Relaxed structures: P-3m1 MgI2(0001) on Fd-3m Ge(111)

1 cell of MgI2(0001) on 1 of Ge(111), with [2-1-10] along [10-1]; the film is strained by −3.7% and −3.7% in the plane and +2.1% along its normal. The learned potential PET-MAD placed the film on the substrate, for up to three pairs of terminations. DFT then relaxed up to 6 Å on each side of the interface, with the rest of the substrate held and the rest of the film rigid, and the same atoms of each slab alone.

The interface (14 Ge, 1 H, 6 I and 3 Mg atoms), relaxed in r2SCAN+rVV10:
24
Lattice="4.0008 0 0 -2.0004 3.4648 0 0 0 56" pbc="T T F"
H 2.011 1.156 6.846
Ge 2.009 1.157 8.388
Ge 0.008 2.312 9.167
Ge 0.007 2.311 11.612
Ge 0.007 0.001 12.434
Ge 0 0 14.883
Ge 2 1.155 15.7
Ge 2 1.155 18.15
Ge 0 2.31 18.966
Ge 0 2.31 21.416
Ge 0 0 22.233
Ge -1.992 3.461 24.696
Ge 2.007 1.152 25.509
Ge 1.995 1.168 27.984
Ge -0.011 2.326 28.744
I -0.012 0.04 31.757
Mg 1.991 1.194 33.485
I -0.007 2.349 35.207
I 0.013 0.046 38.793
Mg 2.013 1.201 40.509
I 0.013 2.356 42.224
I 0.011 0.042 45.759
Mg 2.01 1.195 47.467
I 0.012 2.351 49.175

The strained slab of P-3m1 MgI2(0001) alone (6 I and 3 Mg atoms), relaxed in r2SCAN+rVV10:
9
Lattice="4.0008 0 0 -2.0004 3.4648 0 0 0 30.72" pbc="T T F"
I 0.015 0.045 6.697
Mg 2.018 1.204 8.405
I 0.018 2.355 10.115
I 0.022 0.051 13.64
Mg 2.023 1.206 15.356
I 0.023 2.361 17.072
I 0.021 0.047 20.607
Mg 2.02 1.2 22.315
I 0.022 2.356 24.023
